Relaxed crystal structures

NiMn2O4 (P4122), relaxed in r2SCAN+U:
{"group": "P4_122", "cell": {"a": 5.961, "c": 8.344}, "sites": [["Ni", "4a", 0, 0.2536, 0], ["Mn", "4b", 0.5, 0.252, 0], ["Mn", "4c", 0.2458, 0.2458, 0.375], ["O", "8d", 0.963, 0.7333, 0.2537], ["O", "8d", 0.5182, 0.2656, 0.2305]]}

Ni3Mn9O16 (P1), relaxed in r2SCAN+U:
{"group": "P1", "cell": {"a": 5.997, "b": 5.945, "c": 8.453, "alpha": 89.53, "beta": 90.27, "gamma": 89.63}, "sites": [["Ni", "1a", 0, 0.7464, 0.5], ["Ni", "1a", 0.7477, -0.0054, 0.2488], ["Ni", "1a", 0.2549, -0.0017, 0.746], ["Mn", "1a", 0.0017, 0.2449, -0.0027], ["Mn", "1a", 0.5044, 0.2476, -0.0048], ["Mn", "1a", 0.5027, 0.7476, 0.5007], ["Mn", "1a", 0.7528, 0.4982, 0.2508], ["Mn", "1a", 0.2575, 0.5021, 0.7484], ["Mn", "1a", 0.2565, 0.2458, 0.3705], ["Mn", "1a", 0.7564, 0.7423, 0.8652], ["Mn", "1a", 0.7532, 0.2436, 0.6284], ["Mn", "1a", 0.2486, 0.7521, 0.1303], ["O", "1a", 0.968, 0.7312, 0.2562], ["O", "1a", 0.0364, 0.2661, 0.7647], ["O", "1a", 0.2654, 0.9651, 0.5037], ["O", "1a", 0.7205, 0.0145, 0.0018], ["O", "1a", 0.0421, 0.7354, 0.7447], ["O", "1a", 0.9794, 0.2531, 0.2275], ["O", "1a", 0.7332, 0.968, 0.4947], ["O", "1a", 0.2561, 0.0413, 0.9973], ["O", "1a", 0.5251, 0.2643, 0.223], ["O", "1a", 0.4793, 0.735, 0.7291], ["O", "1a", 0.7355, 0.5255, 0.5006], ["O", "1a", 0.2838, 0.4905, 0.9762], ["O", "1a", 0.4777, 0.2573, 0.7677], ["O", "1a", 0.5175, 0.7368, 0.2744], ["O", "1a", 0.2664, 0.5144, 0.5208], ["O", "1a", 0.7505, 0.4528, 0.9926]]}

NiMn2O4 (Cm), relaxed in r2SCAN+U:
{"group": "Cm", "cell": {"a": 10.266, "b": 5.977, "c": 5.959, "beta": 125.09}, "sites": [["Ni", "2a", 0.5, 0, 0.5], ["Ni", "2a", 0.875, 0, 0.1127], ["Mn", "2a", 0.4995, 0, -0.0004], ["Mn", "4b", 0.2496, 0.2499, 0.5019], ["Mn", "2a", 0.1215, 0, 0.8935], ["O", "2a", 0.2737, 0, 0.7853], ["O", "2a", 0.2578, 0, 0.3053], ["O", "4b", 0.9826, 0.2778, 0.747], ["O", "2a", 0.726, 0, 0.211], ["O", "2a", 0.7454, 0, 0.7044], ["O", "4b", 0.0164, 0.2722, 0.2472]]}

NiMn2O4 (P2/m), relaxed in r2SCAN+U:
{"group": "P2/m", "cell": {"a": 6.107, "b": 2.939, "c": 5.088, "beta": 123.35}, "sites": [["Mn", "1a", 0, 0, 0], ["Ni", "1d", 0.5, 0, 0], ["Mn", "1h", 0.5, 0.5, 0.5], ["O", "2n", 0.2844, 0.5, 1.053], ["O", "2m", 0.3004, 0, 0.5111]]}

Ni2MnO4 (P-1), relaxed in r2SCAN+U:
{"group": "P-1", "cell": {"a": 3.021, "b": 4.967, "c": 4.974, "alpha": 104.69, "beta": 91.84, "gamma": 95.66}, "sites": [["Ni", "1a", 0, 0, 0], ["Ni", "1f", 0.5, 0, 0.5], ["Mn", "1e", 0.5, 0.5, 0], ["O", "2i", 0.0534, 0.2311, 0.7538], ["O", "2i", 0.4955, 0.2251, 0.2064]]}

Ni7Mn23O40 (P-1), relaxed in r2SCAN+U:
{"group": "P-1", "cell": {"a": 10.268, "b": 10.459, "c": 8.424, "alpha": 66.01, "beta": 66.17, "gamma": 79.88}, "sites": [["Ni", "1c", 0, 0.5, 0], ["Ni", "2i", 0.1995, 0.9038, 0.2029], ["Ni", "2i", 0.1973, 0.4048, 0.2023], ["Ni", "2i", 0.399, 0.802, 0.3997], ["Mn", "1a", 0, 0, 0], ["Mn", "1e", 0.5, 0.5, 0], ["Mn", "2i", 0.299, 0.1031, 0.8003], ["Mn", "2i", 0.3992, 0.3009, 0.4001], ["Mn", "1f", 0.5, 0, 0.5], ["Mn", "2i", 0.1016, 0.2043, 0.1021], ["Mn", "2i", 0.3002, 0.607, 0.2964], ["Mn", "2i", 0.8987, 0.3009, 0.3997], ["Mn", "2i", 0.4539, 0.1582, 0.0772], ["Mn", "2i", 0.6573, 0.5581, 0.2708], ["Mn", "2i", 0.8557, 0.9583, 0.4745], ["Mn", "2i", 0.0516, 0.3598, 0.6695], ["Mn", "2i", 0.2491, 0.7613, 0.8714], ["O", "2i", 0.278, 0.106, 0.0678], ["O", "2i", 0.194, 0.9292, 0.9494], ["O", "2i", 0.1116, 0.2002, 0.8686], ["O", "2i", 0.0117, 0.02, 0.2166], ["O", "2i", 0.4851, 0.5167, 0.2371], ["O", "2i", 0.4034, 0.3255, 0.158], ["O", "2i", 0.2911, 0.5996, 0.0797], ["O", "2i", 0.2239, 0.416, 0.4274], ["O", "2i", 0.6821, 0.9086, 0.4612], ["O", "2i", 0.6031, 0.7206, 0.3595], ["O", "2i", 0.513, 0.989, 0.2688], ["O", "2i", 0.4223, 0.8121, 0.6283], ["O", "2i", 0.887, 0.3022, 0.6363], ["O", "2i", 0.805, 0.1261, 0.5426], ["O", "2i", 0.7095, 0.3875, 0.4668], ["O", "2i", 0.6172, 0.2126, 0.8267], ["O", "2i", 0.0867, 0.7012, 0.838], ["O", "2i", 0.0062, 0.525, 0.7429], ["O", "2i", 0.9146, 0.7885, 0.6628], ["O", "2i", 0.8159, 0.616, 0.02]]}

Ni7Mn23O40 (C2), relaxed in r2SCAN+U:
{"group": "C2", "cell": {"a": 42.692, "b": 5.972, "c": 5.987, "beta": 98.14}, "sites": [["Ni", "2a", 0, 0.254, 0], ["Ni", "4c", 0.0491, 0.0005, 0.3033], ["Ni", "4c", 0.0978, 0.7473, 0.0969], ["Ni", "4c", 0.1471, 0.0007, 0.8961], ["Mn", "2b", 0, 0.2526, 0.5], ["Mn", "4c", 0.0491, 0.5004, 0.3016], ["Mn", "4c", 0.0986, 0.7481, 0.5971], ["Mn", "4c", 0.1476, 0.5021, 0.9013], ["Mn", "4c", 0.1973, 0.2443, 0.1983], ["Mn", "4c", 0.1985, 0.244, 0.7027], ["Mn", "4c", 0.2494, -0.0096, 0.4968], ["Mn", "4c", 0.0247, 0.7548, 0.7782], ["Mn", "4c", 0.0738, 0.2467, 0.8294], ["Mn", "4c", 0.1227, 0.2456, 0.3805], ["Mn", "4c", 0.1727, 0.7332, 0.4125], ["Mn", "4c", 0.2237, 0.7541, 0.9718], ["O", "4c", 0.0005, 0.0381, 0.2677], ["O", "4c", 0.0036, 0.4814, 0.2699], ["O", "4c", 0.0495, 0.7337, 0.0876], ["O", "4c", 0.0485, 0.2673, 0.0867], ["O", "4c", 0.0455, 0.2663, 0.5268], ["O", "4c", 0.053, 0.7344, 0.5342], ["O", "4c", 0.0988, 0.9628, 0.8294], ["O", "4c", 0.0976, 0.9626, 0.3645], ["O", "4c", 0.0946, 0.5199, 0.3599], ["O", "4c", 0.1022, 0.5192, 0.8327], ["O", "4c", 0.1462, 0.2669, 0.1129], ["O", "4c", 0.1524, 0.2672, 0.6771], ["O", "4c", 0.1455, 0.7355, 0.1115], ["O", "4c", 0.1449, 0.7349, 0.665], ["O", "4c", 0.1963, 0.0357, 0.9492], ["O", "4c", 0.1934, 0.4891, 0.9738], ["O", "4c", 0.2013, 0.0073, 0.4205], ["O", "4c", 0.2015, 0.4547, 0.4519], ["O", "4c", 0.2518, 0.2425, 0.3], ["O", "4c", 0.2442, 0.2381, 0.7454]]}

Ni7Mn23O40 (P-1), relaxed in r2SCAN+U:
{"group": "P-1", "cell": {"a": 6.017, "b": 5.985, "c": 21.447, "alpha": 81.41, "beta": 81.66, "gamma": 88.39}, "sites": [["Ni", "2i", 0.6973, 0.7053, 0.1024], ["Ni", "2i", 0.8982, 0.4011, 0.2002], ["Ni", "2i", 0.0984, 0.6027, 0.2994], ["Ni", "1h", 0.5, 0.5, 0.5], ["Mn", "1a", 0, 0, 0], ["Mn", "1d", 0.5, 0, 0], ["Mn", "2i", 0.7975, 0.8026, 0.4002], ["Mn", "2i", 0.2989, 0.8021, 0.3982], ["Mn", "2i", 0.7018, 0.2071, 0.1007], ["Mn", "2i", 0.3978, 0.4028, 0.1996], ["Mn", "2i", 0.1041, 0.1059, 0.2987], ["Mn", "1f", 0.5, 0, 0.5], ["Mn", "2i", 0.2142, 0.4575, 0.051], ["Mn", "2i", 0.181, 0.9259, 0.1507], ["Mn", "2i", 0.6261, 0.8742, 0.2494], ["Mn", "2i", 0.5823, 0.3311, 0.3476], ["Mn", "2i", 0.0204, 0.2754, 0.4508], ["O", "2i", 0.764, 0.2421, 0.0085], ["O", "2i", 0.7543, 0.7948, 0.0038], ["O", "2i", 0.9112, 0.4341, 0.1043], ["O", "2i", 0.4659, 0.4412, 0.1065], ["O", "2i", 0.9145, 0.9665, 0.103], ["O", "2i", 0.4795, 0.9802, 0.0927], ["O", "2i", 0.1609, 0.6168, 0.2015], ["O", "2i", 0.6257, 0.6162, 0.1993], ["O", "2i", 0.6378, 0.1774, 0.1923], ["O", "2i", 0.1648, 0.1707, 0.2071], ["O", "2i", 0.8788, 0.8783, 0.3031], ["O", "2i", 0.3212, 0.8572, 0.3048], ["O", "2i", 0.8891, 0.343, 0.2964], ["O", "2i", 0.3342, 0.3367, 0.2918], ["O", "2i", 0.0752, 0.0433, 0.3902], ["O", "2i", 0.0246, 0.5802, 0.3977], ["O", "2i", 0.5722, 0.0376, 0.4087], ["O", "2i", 0.531, 0.58, 0.4011], ["O", "2i", 0.7222, 0.7603, 0.4964], ["O", "2i", 0.2806, 0.779, 0.4918]]}
